Relaxed structures: Fm-3m NaCl(100) on Fm-3m RbF(100)

5 cells of NaCl(100) on 5 of RbF(100), with [03-1] along [01-3]; the film is strained by +0.7% and +0.7% in the plane and +0.0% along its normal. The learned potential PET-MAD placed the film on the substrate, for up to three pairs of terminations. DFT then relaxed up to 6 Å on each side of the interface, with the rest of the substrate held and the rest of the film rigid, and the same atoms of each slab alone.

The interface (35 Cl, 35 F, 35 Na and 35 Rb atoms), relaxed in r2SCAN+rVV10:
140
Lattice="3.9514 7.9028 0 -7.9028 3.9514 0 0 0 50.4" pbc="T T F"
Rb 0 0.001 6.814
Rb -3.951 3.952 6.814
Rb 0 3.952 6.814
Rb -3.951 7.904 6.814
Rb 0 7.904 6.814
F -1.976 1.975 6.867
F -5.927 5.926 6.867
F -1.976 5.927 6.867
F 1.975 5.926 6.867
F -1.976 9.878 6.867
F 0.001 0.005 9.589
Rb -1.966 1.984 9.619
F -3.951 3.956 9.589
F 0.001 3.956 9.589
Rb -5.917 5.936 9.619
Rb -1.966 5.936 9.619
Rb 1.985 5.936 9.619
F -3.951 7.907 9.589
F 0.001 7.907 9.589
Rb -1.966 9.887 9.619
Rb 0 0 12.414
F -1.976 1.976 12.414
Rb -3.951 3.951 12.414
Rb 0 3.951 12.414
F -5.927 5.927 12.414
F -1.976 5.927 12.414
F 1.976 5.927 12.414
Rb -3.951 7.903 12.414
Rb 0 7.903 12.414
F -1.976 9.879 12.414
F 0 0 15.208
Rb -1.976 1.976 15.208
F -3.951 3.951 15.208
F 0 3.951 15.208
Rb -5.927 5.927 15.208
Rb -1.976 5.927 15.208
Rb 1.976 5.927 15.208
F -3.951 7.903 15.208
F 0 7.903 15.208
Rb -1.976 9.879 15.208
Rb 0 0 18.002
F -1.976 1.976 18.002
Rb -3.951 3.951 18.002
Rb 0 3.951 18.002
F -5.927 5.927 18.002
F -1.976 5.927 18.002
F 1.976 5.927 18.002
Rb -3.951 7.903 18.002
Rb 0 7.903 18.002
F -1.976 9.879 18.002
Rb -1.991 1.94 20.782
F -3.93 3.966 20.844
F -0.039 3.961 20.847
Rb -5.947 5.923 20.775
Rb -1.982 5.91 20.825
Rb 1.986 5.9 20.786
F -3.923 7.864 20.846
Rb -1.969 9.881 20.781
F -3.957 11.836 20.762
F -0.031 7.852 20.851
F -1.993 1.927 23.494
F -5.96 5.91 23.48
F 1.99 5.892 23.506
F -1.976 9.879 23.494
Rb -3.96 11.831 23.531
Rb -3.959 3.912 23.63
Rb 0.005 3.932 23.634
Rb -3.972 7.873 23.633
Rb -0.018 7.89 23.637
F -1.996 5.898 24.129
Na -2.047 5.887 26.372
Cl -2.466 3.114 26.815
Cl 0.712 5.48 26.817
Cl -4.828 6.288 26.806
Cl -1.657 8.653 26.809
Cl 3.867 7.862 26.891
Na 0.326 2.706 26.995
Na -5.238 3.493 26.983
Na 1.12 8.273 26.999
Na -4.453 9.065 26.987
Na -2.453 3.158 29.625
Na 0.663 5.495 29.626
Cl -2.063 5.884 29.629
Na -4.789 6.271 29.618
Na -1.677 8.61 29.621
Cl 0.321 2.715 29.688
Cl -5.232 3.498 29.683
Na 3.864 7.858 29.686
Cl 1.104 8.269 29.689
Cl -4.45 9.051 29.685
Na 0.306 2.723 32.442
Cl -2.459 3.118 32.442
Na -5.226 3.513 32.442
Cl 0.702 5.489 32.442
Na -2.064 5.884 32.442
Cl -4.83 6.279 32.442
Cl 3.863 7.86 32.442
Na 1.097 8.255 32.442
Cl -1.669 8.65 32.442
Na -4.435 9.045 32.442
Cl 0.306 2.723 35.218
Na -2.459 3.118 35.218
Cl -5.226 3.513 35.218
Na 0.702 5.489 35.218
Cl -2.064 5.884 35.218
Na -4.83 6.279 35.218
Na 3.863 7.86 35.218
Cl 1.097 8.255 35.218
Na -1.669 8.65 35.218
Cl -4.435 9.045 35.218
Na 0.306 2.723 37.993
Cl -2.459 3.118 37.993
Na -5.226 3.513 37.993
Cl 0.702 5.489 37.993
Na -2.064 5.884 37.993
Cl -4.83 6.279 37.993
Cl 3.863 7.86 37.993
Na 1.097 8.255 37.993
Cl -1.669 8.65 37.993
Na -4.435 9.045 37.993
Cl 0.309 2.723 40.755
Na -2.446 3.125 40.785
Cl -5.223 3.513 40.755
Na 0.715 5.495 40.785
Cl -2.062 5.884 40.755
Na -4.817 6.286 40.785
Na 3.876 7.866 40.785
Cl 1.1 8.255 40.755
Na -1.656 8.657 40.785
Cl -4.432 9.045 40.755
Na 0.312 2.724 43.488
Na -5.22 3.515 43.488
Na -2.059 5.886 43.488
Na 1.102 8.256 43.488
Na -4.43 9.047 43.488
Cl -2.455 3.117 43.593
Cl 0.706 5.488 43.593
Cl -4.826 6.278 43.593
Cl 3.868 7.859 43.593
Cl -1.665 8.649 43.593

The strained slab of Fm-3m NaCl(100) alone (35 Cl and 35 Na atoms), relaxed in r2SCAN+rVV10:
70
Lattice="3.9514 7.9028 0 -7.9028 3.9514 0 0 0 30.24" pbc="T T F"
Cl -2.46 3.116 6.748
Cl 0.7 5.486 6.749
Cl -4.831 6.276 6.748
Cl 3.862 7.858 6.747
Cl -1.671 8.647 6.748
Na 0.307 2.719 6.853
Na -5.226 3.51 6.853
Na -2.065 5.883 6.853
Na 1.099 8.254 6.853
Na -4.437 9.046 6.853
Na -2.462 3.118 9.544
Na 0.697 5.487 9.544
Na -4.831 6.278 9.543
Na 3.86 7.859 9.547
Na -1.672 8.648 9.543
Cl 0.3 2.721 9.581
Cl -5.229 3.513 9.581
Cl -2.069 5.881 9.584
Cl 1.092 8.25 9.58
Cl -4.438 9.042 9.58
Na 0.299 2.721 12.342
Cl -2.467 3.117 12.342
Na -5.233 3.512 12.342
Cl 0.694 5.487 12.342
Na -2.072 5.883 12.342
Cl -4.838 6.278 12.342
Cl 3.855 7.858 12.342
Na 1.089 8.254 12.342
Cl -1.677 8.649 12.342
Na -4.443 9.044 12.342
Cl 0.299 2.721 15.117
Na -2.467 3.117 15.117
Cl -5.233 3.512 15.117
Na 0.694 5.487 15.117
Cl -2.072 5.883 15.117
Na -4.838 6.278 15.117
Na 3.855 7.858 15.117
Cl 1.089 8.254 15.117
Na -1.677 8.649 15.117
Cl -4.443 9.044 15.117
Na 0.299 2.721 17.892
Cl -2.467 3.117 17.892
Na -5.233 3.512 17.892
Cl 0.694 5.487 17.892
Na -2.072 5.883 17.892
Cl -4.838 6.278 17.892
Cl 3.855 7.858 17.892
Na 1.089 8.254 17.892
Cl -1.677 8.649 17.892
Na -4.443 9.044 17.892
Cl 0.302 2.721 20.655
Na -2.454 3.123 20.685
Cl -5.23 3.512 20.655
Na 0.707 5.494 20.685
Cl -2.069 5.882 20.655
Na -4.825 6.284 20.685
Na 3.868 7.865 20.685
Cl 1.092 8.253 20.655
Na -1.664 8.655 20.685
Cl -4.44 9.043 20.655
Na 0.305 2.723 23.388
Na -5.227 3.513 23.388
Na -2.066 5.884 23.388
Na 1.095 8.255 23.388
Na -4.437 9.045 23.388
Cl -2.462 3.116 23.493
Cl 0.699 5.487 23.493
Cl -4.833 6.277 23.493
Cl 3.86 7.857 23.493
Cl -1.672 8.648 23.493
